Relaxed structures from a DFT study of these cases:
- tetrakis(dimethylamido)hafnium adsorbed on a full inhibitor layer of methanethiol (bound by MeSH → CH3S* + ½ H2; 8.1 per nm²) on bare W(110)
- the reaction Hf(NMe2)4 → C8H23HfN4* + H* (by C-H scission; Hf(NMe2)4 = tetrakis(dimethylamido)hafnium) at a full inhibitor layer of methanethiol (bound by MeSH → CH3S* + ½ H2; 8.1 per nm²) on bare W(110)
- the reaction Hf(NMe2)4 → Hf(NMe2)3* + NMe2* (Hf(NMe2)4 = tetrakis(dimethylamido)hafnium) at a full inhibitor layer of methanethiol (bound by MeSH → CH3S* + ½ H2; 8.1 per nm²) on bare W(110)
- the reaction [CH3S]* + Hf(NMe2)4 → NMe2* + [CH3S]Hf(NMe2)3 (Hf(NMe2)4 = tetrakis(dimethylamido)hafnium) at a full inhibitor layer of methanethiol (bound by MeSH → CH3S* + ½ H2; 8.1 per nm²) on bare W(110)
- tetrakis(dimethylamido)hafnium adsorbed on a full inhibitor layer of methanethiol (bound by MeSH → CH3S* + ½ H2; 8.1 per nm²), less one molecule per cell, on bare W(110)
- the reaction Hf(NMe2)4 → C8H23HfN4* + H* (by C-H scission; Hf(NMe2)4 = tetrakis(dimethylamido)hafnium) at a full inhibitor layer of methanethiol (bound by MeSH → CH3S* + ½ H2; 8.1 per nm²), less one molecule per cell, on bare W(110)
- the reaction Hf(NMe2)4 → Hf(NMe2)3* + NMe2* (Hf(NMe2)4 = tetrakis(dimethylamido)hafnium) at a full inhibitor layer of methanethiol (bound by MeSH → CH3S* + ½ H2; 8.1 per nm²), less one molecule per cell, on bare W(110)
- the reaction [CH3S]* + Hf(NMe2)4 → NMe2* + [CH3S]Hf(NMe2)3 (Hf(NMe2)4 = tetrakis(dimethylamido)hafnium) at a full inhibitor layer of methanethiol (bound by MeSH → CH3S* + ½ H2; 8.1 per nm²), less one molecule per cell, on bare W(110)

They can include metastable forms and reference structures, such as a clean host or a free molecule. Learned potentials proposed many of the starting structures, and made any amorphous part.

A slab (C19H57HfN4S11W84), relaxed in r2SCAN+rVV10 with the first 42 atoms held:
176
Lattice="12.9382 0 0 -5.9863 11.47 0 0 0 30" pbc="T T F"
W 3.862 0.273 6
W 11.586 0.819 6
W 6.373 1.365 6
W 1.159 1.912 6
W 8.883 2.458 6
W 3.669 3.004 6
W -1.545 3.55 6
W 6.179 4.096 6
W 0.965 4.643 6
W 8.69 5.189 6
W 3.476 5.735 6
W -1.738 6.281 6
W 5.986 6.827 6
W 0.772 7.374 6
W 8.497 7.92 6
W 3.283 8.466 6
W -1.931 9.012 6
W 5.793 9.558 6
W 0.579 10.104 6
W -4.635 10.651 6
W 3.09 11.197 6
W 0 0 8.235
W 7.724 0.546 8.235
W 2.51 1.092 8.235
W 10.235 1.639 8.235
W 5.021 2.185 8.235
W -0.193 2.731 8.235
W 7.531 3.277 8.235
W 2.317 3.823 8.235
W 10.042 4.37 8.235
W 4.828 4.916 8.235
W -0.386 5.462 8.235
W 7.338 6.008 8.235
W 2.124 6.554 8.235
W -3.09 7.101 8.235
W 4.635 7.647 8.235
W -0.579 8.193 8.235
W 7.145 8.739 8.235
W 1.931 9.285 8.235
W -3.283 9.832 8.235
W 4.441 10.378 8.235
W -0.772 10.924 8.235
W 11.6 0.812 10.448
W 8.905 2.468 10.413
W 3.44 5.751 10.409
W 8.457 7.919 10.426
W -1.934 8.994 10.448
W 5.786 9.574 10.445
W -4.609 10.63 10.426
W 3.881 0.284 10.489
W 6.389 1.39 10.506
W 1.17 1.908 10.472
W 3.68 3.018 10.473
W -1.517 3.563 10.515
W 6.181 4.096 10.484
W 0.967 4.632 10.463
W 8.686 5.176 10.508
W -1.741 6.285 10.468
W 5.969 6.817 10.504
W 0.744 7.395 10.487
W 3.282 8.497 10.49
W 0.571 10.092 10.494
W 3.089 11.18 10.49
W 10.205 1.637 12.547
W -3.157 7.14 12.538
W 7.711 0.575 12.649
W 2.165 6.584 12.591
W 4.658 7.759 12.616
W -0.797 10.871 12.609
W -5.943 11.392 12.555
W 2.56 1.038 12.668
W 5.122 2.268 12.748
W 7.827 3.271 12.725
W 2.272 3.731 12.66
W 4.59 5.053 12.682
W 7.267 6.007 12.726
W -0.588 8.123 12.744
W 7.163 8.719 12.668
W -3.286 9.818 12.654
W -0.214 2.609 12.76
W 10.134 4.436 12.777
W -0.208 5.358 12.754
W 1.935 9.304 12.842
W 4.458 10.439 12.789
H 3.396 2.421 13.722
S 6.143 4.112 14.152
S 11.66 0.847 14.303
S -1.775 6.463 14.313
S 6.026 0.785 14.418
S 0.705 3.99 14.519
S 3.63 6.337 14.463
S 7.657 7.553 14.736
S -3.06 11.079 14.718
S 9.271 3.244 14.782
S 0.349 9.07 14.772
S 3.478 9.586 14.829
H -5.345 10.575 15.413
H 8.876 0.395 15.554
H 0.932 6.84 15.554
H 5.402 7.72 15.729
H 8.512 5.365 15.785
C 6.009 3.832 15.942
C -4.394 10.719 15.926
C -2.014 7.032 16.048
C 0.954 7.837 15.992
H -1.713 8.077 16.039
C 2.876 10.869 16.001
H 4.992 3.499 16.135
C 6.421 7.691 16.106
C 5.657 0.611 16.218
C 11.69 0.894 16.158
H 6.721 3.051 16.188
C 9.011 4.467 16.151
H 3.156 4.696 16.159
C 3.478 5.737 16.21
H -3.08 6.953 16.244
H 1.981 8.115 16.226
C 0.233 4.002 16.307
H 1.854 10.6 16.27
H 4.721 1.135 16.413
H -0.844 3.851 16.369
H -4.12 9.798 16.444
H -0.431 11.018 16.419
H -0.295 1.32 16.455
H 10.852 1.51 16.479
H 9.998 4.713 16.535
H 6.242 4.752 16.472
H 5.614 11.339 16.513
H 1.543 0.078 16.637
H 6.645 8.629 16.619
H 0.527 4.961 16.734
H 4.441 5.83 16.704
H 2.74 6.342 16.73
H -1.418 6.439 16.738
H 6.484 1.04 16.781
H 0.774 3.194 16.801
H 6.569 6.866 16.808
H 8.441 3.998 16.949
H 0.342 7.896 16.892
H 3.508 10.829 16.889
H -1.318 9.457 17.553
H 8.358 2.011 17.804
H 4.325 3.668 18.236
H -2.575 10.441 18.292
H 2.47 3.626 18.5
C -1.713 9.809 18.517
C 3.441 3.15 18.579
H 8.221 0.492 18.685
H 1.007 9.459 18.66
C 8.208 1.577 18.805
H 7.047 4.039 18.807
H 1.701 1.107 18.882
H -2.065 8.924 19.07
N 3.584 1.99 19.248
N -0.717 10.543 19.261
H 9.078 1.865 19.415
N 6.967 2.003 19.41
C 0.456 9.747 19.568
C 2.35 1.381 19.724
C 6.947 3.422 19.712
Hf 5.294 0.98 19.914
H 0.194 8.825 20.108
H 5.998 3.708 20.185
H 1.148 10.309 20.208
H 2.562 0.471 20.295
H 1.799 2.067 20.378
H 7.757 3.708 20.399
N 5.163 0.838 21.949
H -1.922 10.518 21.917
H 6.295 2.559 22.373
C -1.534 11.247 22.632
C 5.738 1.774 22.89
H 3.604 0.163 23.218
H -0.878 10.707 23.333
H 4.966 2.261 23.506
H 6.436 1.276 23.58

A slab (C19H57HfN4S11W84), relaxed in r2SCAN+rVV10 with the first 42 atoms held:
176
Lattice="12.9382 0 0 -5.9863 11.47 0 0 0 30" pbc="T T F"
W 3.862 0.273 6
W 11.586 0.819 6
W 6.373 1.365 6
W 1.159 1.912 6
W 8.883 2.458 6
W 3.669 3.004 6
W -1.545 3.55 6
W 6.179 4.096 6
W 0.965 4.643 6
W 8.69 5.189 6
W 3.476 5.735 6
W -1.738 6.281 6
W 5.986 6.827 6
W 0.772 7.374 6
W 8.497 7.92 6
W 3.283 8.466 6
W -1.931 9.012 6
W 5.793 9.558 6
W 0.579 10.104 6
W -4.635 10.651 6
W 3.09 11.197 6
W 0 0 8.235
W 7.724 0.546 8.235
W 2.51 1.092 8.235
W 10.235 1.639 8.235
W 5.021 2.185 8.235
W -0.193 2.731 8.235
W 7.531 3.277 8.235
W 2.317 3.823 8.235
W 10.042 4.37 8.235
W 4.828 4.916 8.235
W -0.386 5.462 8.235
W 7.338 6.008 8.235
W 2.124 6.554 8.235
W -3.09 7.101 8.235
W 4.635 7.647 8.235
W -0.579 8.193 8.235
W 7.145 8.739 8.235
W 1.931 9.285 8.235
W -3.283 9.832 8.235
W 4.441 10.378 8.235
W -0.772 10.924 8.235
W 8.901 2.468 10.445
W 3.458 5.734 10.448
W 8.462 7.924 10.427
W -1.925 8.997 10.443
W -4.607 10.635 10.421
W 3.872 0.277 10.485
W 11.59 0.815 10.471
W 6.378 1.367 10.471
W 1.16 1.915 10.482
W 3.673 3.011 10.457
W -1.557 3.528 10.516
W 6.176 4.105 10.45
W 0.971 4.617 10.456
W 8.688 5.199 10.475
W -1.736 6.27 10.456
W 5.965 6.828 10.505
W 0.763 7.399 10.468
W 3.284 8.495 10.495
W 5.778 9.577 10.454
W 0.575 10.091 10.502
W 3.096 11.197 10.529
W 7.529 3.357 12.53
W -3.097 7.127 12.544
W -5.929 11.406 12.548
W -0.339 5.411 12.572
W 2.142 6.532 12.583
W 4.659 7.726 12.621
W -3.272 9.796 12.636
W -0.787 10.88 12.627
W 7.674 0.616 12.661
W 2.548 1.032 12.665
W 5.026 2.187 12.705
W -0.176 2.679 12.748
W 2.266 3.762 12.727
W 4.769 4.915 12.73
W 7.175 8.743 12.661
W 10.111 1.762 12.798
W 10.066 4.425 12.788
W 7.32 6.078 12.761
W -0.581 8.123 12.753
W 1.925 9.294 12.842
W 4.436 10.459 12.785
H 3.348 2.423 13.731
S 11.65 0.664 14.326
S -1.757 6.368 14.333
S 6.024 0.872 14.439
S 6.473 4.436 14.362
S 3.644 6.25 14.403
S 7.74 7.65 14.743
S -2.98 11.043 14.69
S 9.474 3.118 14.806
S 0.94 3.746 14.76
S 0.342 9.017 14.796
S 3.46 9.529 14.81
H 0.832 6.731 15.513
H -5.191 10.443 15.508
H 8.795 0.284 15.636
H 1.524 1.547 15.6
H 5.471 7.489 15.703
H -1.218 3.474 15.773
C 1.505 2.542 16.034
C 0.946 7.72 15.957
C -4.209 10.54 15.966
C 2.794 10.737 16.031
C 11.636 0.4 16.145
H 3.936 4.59 16.146
C 3.477 5.575 16.128
C -2.066 6.815 16.115
C 6.454 7.766 16.073
C 5.654 0.717 16.242
C 10.7 3.447 16.152
C 6.615 4.392 16.187
H -1.95 7.896 16.172
H 2 7.92 16.153
H 1.765 10.448 16.239
H 2.413 5.498 16.339
H -3.097 6.535 16.325
H -3.895 9.569 16.349
H 5.667 10.793 16.294
H 4.696 1.206 16.414
H 2.509 2.82 16.364
H 7.676 4.507 16.405
H 6.432 8.809 16.392
H 10.728 0.827 16.55
H 6.255 3.422 16.53
H -0.382 11.129 16.486
H -0.419 0.873 16.561
H 10.436 4.417 16.563
H 6.031 5.199 16.616
H 6.463 1.215 16.775
H -1.354 6.294 16.751
H 3.964 6.26 16.823
H -4.211 11.279 16.77
H 0.817 2.602 16.881
H 10.589 2.705 16.939
H 6.762 7.147 16.918
H 0.377 7.798 16.885
H 3.39 10.647 16.94
H -0.994 9.439 17.614
H 8.454 2.304 17.66
H 8.161 0.658 18.226
H -2.287 10.352 18.385
H 2.034 1.362 18.532
H 4.739 3.974 18.511
C 8.312 1.686 18.56
H 1.338 9.588 18.621
C -1.371 9.791 18.585
C 3.814 3.46 18.738
H 2.867 3.983 18.663
H 9.251 1.72 19.135
H 7.561 4.203 19.065
N 3.867 2.192 19.175
H -1.634 8.903 19.179
N 7.187 2.141 19.348
N -0.401 10.62 19.266
C 2.592 1.549 19.457
C 0.837 9.917 19.543
Hf 5.518 1.085 19.829
C 7.412 3.472 19.875
H 2.751 0.59 19.961
H 1.975 2.175 20.113
H 1.54 10.567 20.082
H 0.671 9.029 20.17
H 8.3 3.513 20.523
H 6.555 3.813 20.465
N 5.237 1.106 21.848
H 4.726 3.149 21.812
H -0.336 10.56 22.245
C 4.908 2.341 22.529
C 5.406 0.011 22.777
H 3.993 2.234 23.131
H 5.71 2.667 23.208
H -1.497 11.3 23.359
H 6.212 0.21 23.501

A slab (C11H33S11W84), relaxed in r2SCAN+rVV10 with the first 42 atoms held:
139
Lattice="12.9382 0 0 -5.9863 11.47 0 0 0 25" pbc="T T F"
W 3.862 0.273 6
W 11.586 0.819 6
W 6.373 1.365 6
W 1.159 1.912 6
W 8.883 2.458 6
W 3.669 3.004 6
W -1.545 3.55 6
W 6.179 4.096 6
W 0.965 4.643 6
W 8.69 5.189 6
W 3.476 5.735 6
W -1.738 6.281 6
W 5.986 6.827 6
W 0.772 7.374 6
W 8.497 7.92 6
W 3.283 8.466 6
W -1.931 9.012 6
W 5.793 9.558 6
W 0.579 10.104 6
W -4.635 10.651 6
W 3.09 11.197 6
W 0 0 8.235
W 7.724 0.546 8.235
W 2.51 1.092 8.235
W 10.235 1.639 8.235
W 5.021 2.185 8.235
W -0.193 2.731 8.235
W 7.531 3.277 8.235
W 2.317 3.823 8.235
W 10.042 4.37 8.235
W 4.828 4.916 8.235
W -0.386 5.462 8.235
W 7.338 6.008 8.235
W 2.124 6.554 8.235
W -3.09 7.101 8.235
W 4.635 7.647 8.235
W -0.579 8.193 8.235
W 7.145 8.739 8.235
W 1.931 9.285 8.235
W -3.283 9.832 8.235
W 4.441 10.378 8.235
W -0.772 10.924 8.235
W 8.903 2.466 10.443
W 3.455 5.733 10.448
W 8.46 7.922 10.425
W -1.925 9.001 10.447
W -4.606 10.636 10.422
W 3.874 0.28 10.485
W 11.592 0.814 10.472
W 6.378 1.365 10.47
W 1.162 1.917 10.481
W 3.675 3.01 10.455
W -1.557 3.528 10.513
W 6.177 4.102 10.45
W 0.968 4.616 10.453
W 8.687 5.197 10.476
W -1.74 6.27 10.457
W 5.965 6.826 10.505
W 0.76 7.4 10.466
W 3.284 8.493 10.497
W 5.777 9.574 10.453
W 0.573 10.094 10.505
W 3.098 11.195 10.528
W 7.524 3.341 12.526
W -3.1 7.132 12.547
W -5.929 11.405 12.543
W -0.345 5.411 12.576
W 2.125 6.529 12.579
W 4.654 7.712 12.622
W -3.275 9.792 12.626
W -0.781 10.901 12.638
W 7.677 0.608 12.666
W 2.563 1.062 12.665
W 5.001 2.186 12.697
W 2.278 3.743 12.714
W 4.754 4.887 12.729
W -0.582 8.125 12.748
W 7.173 8.743 12.659
W 10.113 1.758 12.792
W -0.165 2.679 12.751
W 10.061 4.422 12.784
W 7.317 6.077 12.76
W 1.926 9.291 12.841
W 4.445 10.454 12.788
S 11.652 0.66 14.322
S -1.754 6.37 14.333
S 6.468 4.434 14.353
S 3.632 6.23 14.394
S 6.04 0.911 14.46
S 7.745 7.65 14.738
S -2.943 11.081 14.661
S 9.465 3.11 14.791
S 0.985 3.7 14.767
S 0.34 9.033 14.78
S 3.464 9.527 14.813
H -5.129 10.457 15.535
H 8.793 0.282 15.626
H 1.48 1.487 15.613
H 0.791 6.759 15.559
H 5.477 7.488 15.685
H -1.238 3.358 15.824
C 1.568 2.486 16.024
C 0.926 7.758 15.974
C -4.132 10.537 15.963
C 2.8 10.739 16.033
C 11.661 0.405 16.14
C 3.46 5.619 16.138
C -2.052 6.802 16.118
C 6.459 7.754 16.066
H 2.618 2.688 16.237
C 10.667 3.41 16.163
C 6.577 4.336 16.174
H 3.935 4.644 16.185
H -1.921 7.882 16.19
H 1.983 7.944 16.157
H 1.776 10.442 16.248
C 5.696 0.637 16.258
H 2.396 5.53 16.343
H -3.085 6.533 16.328
H -3.808 9.554 16.301
H 5.713 10.798 16.291
H 7.638 4.389 16.416
H 6.442 8.791 16.401
H -0.417 11.041 16.437
H -0.399 0.894 16.548
H 4.777 1.178 16.481
H 6.166 3.373 16.474
H 10.455 4.408 16.535
H 10.751 0.817 16.553
H 6.026 5.155 16.62
H -1.344 6.266 16.746
H 6.542 1.038 16.815
H 3.931 6.335 16.81
H -4.101 11.249 16.79
H 0.971 2.606 16.932
H 6.759 7.12 16.902
H 0.364 7.879 16.9
H 3.397 10.663 16.942
H 10.471 2.7 16.965

A slab (C19H57HfN4S11W84, net moment 1 μB), relaxed in r2SCAN+rVV10 with the first 42 atoms held:
176
Lattice="12.9382 0 0 -5.9863 11.47 0 0 0 30" pbc="T T F"
W 3.862 0.273 6
W 11.586 0.819 6
W 6.373 1.365 6
W 1.159 1.912 6
W 8.883 2.458 6
W 3.669 3.004 6
W -1.545 3.55 6
W 6.179 4.096 6
W 0.965 4.643 6
W 8.69 5.189 6
W 3.476 5.735 6
W -1.738 6.281 6
W 5.986 6.827 6
W 0.772 7.374 6
W 8.497 7.92 6
W 3.283 8.466 6
W -1.931 9.012 6
W 5.793 9.558 6
W 0.579 10.104 6
W -4.635 10.651 6
W 3.09 11.197 6
W 0 0 8.235
W 7.724 0.546 8.235
W 2.51 1.092 8.235
W 10.235 1.639 8.235
W 5.021 2.185 8.235
W -0.193 2.731 8.235
W 7.531 3.277 8.235
W 2.317 3.823 8.235
W 10.042 4.37 8.235
W 4.828 4.916 8.235
W -0.386 5.462 8.235
W 7.338 6.008 8.235
W 2.124 6.554 8.235
W -3.09 7.101 8.235
W 4.635 7.647 8.235
W -0.579 8.193 8.235
W 7.145 8.739 8.235
W 1.931 9.285 8.235
W -3.283 9.832 8.235
W 4.441 10.378 8.235
W -0.772 10.924 8.235
W 8.901 2.469 10.445
W 3.458 5.734 10.448
W 8.462 7.924 10.426
W -1.924 8.997 10.443
W -4.608 10.635 10.421
W 3.872 0.277 10.485
W 11.59 0.815 10.472
W 6.378 1.367 10.47
W 1.16 1.915 10.482
W 3.673 3.011 10.457
W -1.558 3.528 10.515
W 6.177 4.105 10.451
W 0.972 4.616 10.456
W 8.689 5.198 10.475
W -1.736 6.269 10.456
W 5.966 6.827 10.506
W 0.763 7.399 10.468
W 3.284 8.495 10.495
W 5.777 9.577 10.453
W 0.574 10.092 10.502
W 3.096 11.197 10.529
W 7.527 3.358 12.532
W -3.096 7.127 12.544
W -5.931 11.407 12.548
W -0.339 5.411 12.571
W 2.141 6.532 12.582
W 4.659 7.726 12.622
W -3.273 9.795 12.635
W -0.787 10.882 12.63
W 7.673 0.618 12.66
W 2.547 1.033 12.664
W 5.025 2.186 12.703
W -0.175 2.68 12.749
W 2.266 3.761 12.729
W 4.771 4.913 12.731
W 7.175 8.743 12.66
W 10.113 1.76 12.799
W 10.067 4.424 12.787
W 7.324 6.081 12.761
W -0.581 8.123 12.752
W 1.925 9.294 12.841
W 4.436 10.459 12.786
H 3.348 2.424 13.731
S 11.649 0.659 14.329
S -1.756 6.365 14.333
S 6.03 0.879 14.441
S 6.477 4.445 14.364
S 3.646 6.253 14.398
S 7.749 7.655 14.741
S -2.97 11.046 14.685
S 9.473 3.116 14.804
S 0.943 3.739 14.765
S 0.339 9.023 14.793
S 3.458 9.527 14.811
H 0.828 6.74 15.517
H -5.174 10.448 15.523
H 8.793 0.281 15.639
H 1.508 1.533 15.588
H 5.484 7.481 15.7
H -1.227 3.516 15.775
C 1.509 2.525 16.028
C 0.938 7.73 15.96
C -4.187 10.542 15.972
C 2.794 10.733 16.033
C 11.639 0.391 16.148
C 3.477 5.608 16.128
C -2.063 6.803 16.116
C 6.464 7.767 16.071
C 5.671 0.715 16.239
C 10.693 3.448 16.154
C 6.616 4.391 16.187
H 3.948 4.63 16.164
H -1.945 7.884 16.179
H 1.99 7.932 16.162
H 1.766 10.443 16.245
H 2.521 2.784 16.345
H 2.413 5.517 16.334
H -3.095 6.524 16.324
H 5.678 10.783 16.295
H 4.718 1.212 16.424
H 7.677 4.497 16.408
H 6.433 8.811 16.385
H -3.872 9.57 16.351
H 6.249 3.422 16.524
H -0.375 11.127 16.481
H 10.729 0.811 16.556
H -0.418 0.869 16.564
H 10.397 4.399 16.59
H 6.037 5.2 16.621
H -1.353 6.277 16.749
H 6.485 1.202 16.774
H 3.949 6.309 16.817
H -4.179 11.281 16.776
H 0.835 2.59 16.885
H 10.607 2.685 16.924
H 6.776 7.155 16.919
H 0.364 7.81 16.884
H 3.391 10.643 16.941
H -1.04 9.466 17.627
H 8.445 2.292 17.691
H 8.163 0.643 18.256
H -2.325 10.384 18.409
H 4.744 3.913 18.484
C 8.307 1.671 18.591
H 1.295 9.585 18.64
C -1.416 9.81 18.602
H 1.995 1.349 18.704
C 3.82 3.413 18.737
H 2.875 3.94 18.669
H 7.529 4.183 19.101
H 9.249 1.711 19.163
H -1.689 8.917 19.184
N 3.876 2.155 19.257
N -0.44 10.621 19.294
N 7.182 2.115 19.382
C 2.596 1.551 19.599
C 0.792 9.905 19.565
Hf 5.513 1.074 19.91
C 7.394 3.448 19.91
H 2.753 0.599 20.12
H 1.499 10.541 20.115
H 0.619 9.008 20.179
H 2.015 2.2 20.266
H 6.536 3.778 20.505
H 8.285 3.5 20.554
N 5.292 1.079 21.939
H 4.719 3.104 21.942
H -0.216 10.54 22.303
C 4.934 2.292 22.644
C -0.476 11.448 22.85
H 4.031 2.15 23.258
H 5.735 2.633 23.318
H -1.375 11.231 23.447
H 6.324 0.189 23.561

A slab (C19H57HfN4S11W84), relaxed in r2SCAN+rVV10 with the first 42 atoms held:
176
Lattice="12.9382 0 0 -5.9863 11.47 0 0 0 30" pbc="T T F"
W 3.862 0.273 6
W 11.586 0.819 6
W 6.373 1.365 6
W 1.159 1.912 6
W 8.883 2.458 6
W 3.669 3.004 6
W -1.545 3.55 6
W 6.179 4.096 6
W 0.965 4.643 6
W 8.69 5.189 6
W 3.476 5.735 6
W -1.738 6.281 6
W 5.986 6.827 6
W 0.772 7.374 6
W 8.497 7.92 6
W 3.283 8.466 6
W -1.931 9.012 6
W 5.793 9.558 6
W 0.579 10.104 6
W -4.635 10.651 6
W 3.09 11.197 6
W 0 0 8.235
W 7.724 0.546 8.235
W 2.51 1.092 8.235
W 10.235 1.639 8.235
W 5.021 2.185 8.235
W -0.193 2.731 8.235
W 7.531 3.277 8.235
W 2.317 3.823 8.235
W 10.042 4.37 8.235
W 4.828 4.916 8.235
W -0.386 5.462 8.235
W 7.338 6.008 8.235
W 2.124 6.554 8.235
W -3.09 7.101 8.235
W 4.635 7.647 8.235
W -0.579 8.193 8.235
W 7.145 8.739 8.235
W 1.931 9.285 8.235
W -3.283 9.832 8.235
W 4.441 10.378 8.235
W -0.772 10.924 8.235
W 11.594 0.817 10.442
W 8.89 2.435 10.443
W 0.953 4.646 10.444
W 3.451 5.755 10.42
W 0.75 7.393 10.433
W -1.921 8.99 10.449
W -4.625 10.642 10.45
W 3.874 0.293 10.469
W 6.388 1.389 10.52
W 1.152 1.895 10.474
W 3.681 3.004 10.486
W -1.531 3.55 10.451
W 6.172 4.08 10.49
W 8.677 5.181 10.498
W -1.765 6.302 10.453
W 5.977 6.82 10.537
W 8.466 7.903 10.499
W 3.31 8.472 10.459
W 5.804 9.561 10.499
W 0.583 10.127 10.481
W 3.088 11.198 10.455
W -3.225 9.834 12.549
W 10.263 1.575 12.565
W 2.237 3.79 12.591
W 10.116 4.388 12.62
W -0.352 5.437 12.596
W 2.106 6.612 12.573
W 1.886 9.31 12.591
W 4.449 10.384 12.648
W -0.738 10.945 12.622
W 0.055 0.001 12.725
W 2.576 1.096 12.692
W -0.194 2.706 12.72
W 7.747 3.166 12.739
W 4.576 5.032 12.691
W 7.263 5.899 12.68
W -3.064 7.07 12.737
W -0.614 8.158 12.748
W 5.016 2.241 12.76
W 4.586 7.752 12.818
W 7.161 8.711 12.794
W 7.802 0.543 12.85
S 6.096 4.043 14.184
S 11.809 1.246 14.419
S 0.659 4.303 14.416
S 0.388 9.613 14.404
S -4.631 10.331 14.381
S 3.502 6.255 14.479
S 7.91 7.208 14.54
S 9.369 3.414 14.72
S -1.657 7.1 14.749
S 3.763 1.363 14.792
S 4.054 9.283 14.766
N 7.92 0.661 14.974
H 9.935 0.24 15.346
H 5.911 1.202 15.335
H 3.141 3.6 15.585
H -2.117 9.35 15.671
H 6.294 9.462 15.711
C 8.992 0.428 15.84
C 6.851 0.971 15.829
H 9.133 5.627 15.773
C 3.043 2.586 15.971
C 5.935 4.041 15.999
H 5.987 7.049 15.962
C -2.236 8.323 16.019
H 1.988 2.342 16.065
C 9.352 4.623 16.117
C 0.722 9.009 16.148
C 5.29 9.557 16.105
C -0.893 1.762 16.185
C 0.383 4.7 16.213
C 7.049 7.045 16.179
H 0.53 7.937 16.161
H -3.291 8.109 16.182
C -4.551 10.727 16.191
H 11.459 2.669 16.306
H 5.377 3.154 16.272
H 5.394 4.933 16.291
H 0.758 5.714 16.338
C 3.408 6.428 16.334
H 1.781 9.211 16.309
H -3.683 11.377 16.308
H 0.159 1.946 16.376
H 6.926 4.022 16.436
H -0.685 4.692 16.405
H 6.605 0.098 16.502
H 9.186 1.356 16.489
H 7.104 1.862 16.479
H 10.364 4.62 16.519
H 2.697 7.228 16.523
H 5.142 10.556 16.515
H 2.837 10.998 16.509
H -5.468 11.215 16.497
H 3.045 5.483 16.738
H 7.359 6.127 16.666
H -4.402 9.798 16.737
H 11.669 0.974 16.84
H 4.371 6.682 16.772
H 7.315 7.9 16.798
H 3.527 2.484 16.946
H 0.918 4.005 16.858
H 8.673 4.291 16.904
H -1.682 8.15 16.942
H 5.118 8.832 16.902
H 0.087 9.526 16.867
H 4.722 0.237 17.322
Hf 7.96 0.676 18.217
C 4.769 0.074 18.4
H 10.421 2.426 18.518
H -1.582 10.526 18.602
H 3.369 8.728 18.703
H 9.788 4.034 18.847
N 6.109 0.265 18.919
H 4.062 0.769 18.876
H 1.714 9.315 18.916
N 8.378 2.473 19.047
H 5.25 10.294 19.103
N 3.198 10.801 19.118
C 9.732 2.984 19.16
H 7.437 4.353 19.239
C 2.742 9.43 19.272
H 10.884 0.513 19.499
H 6.412 2.953 19.607
C 4.545 10.958 19.624
C 7.424 3.352 19.696
H 10.104 2.921 20.192
H 2.77 9.12 20.327
C 6.134 0.08 20.366
H -0.171 10.538 20.648
H 4.597 10.717 20.696
H 7.143 0.231 20.768
H 7.653 3.478 20.764
H 5.468 0.796 20.867
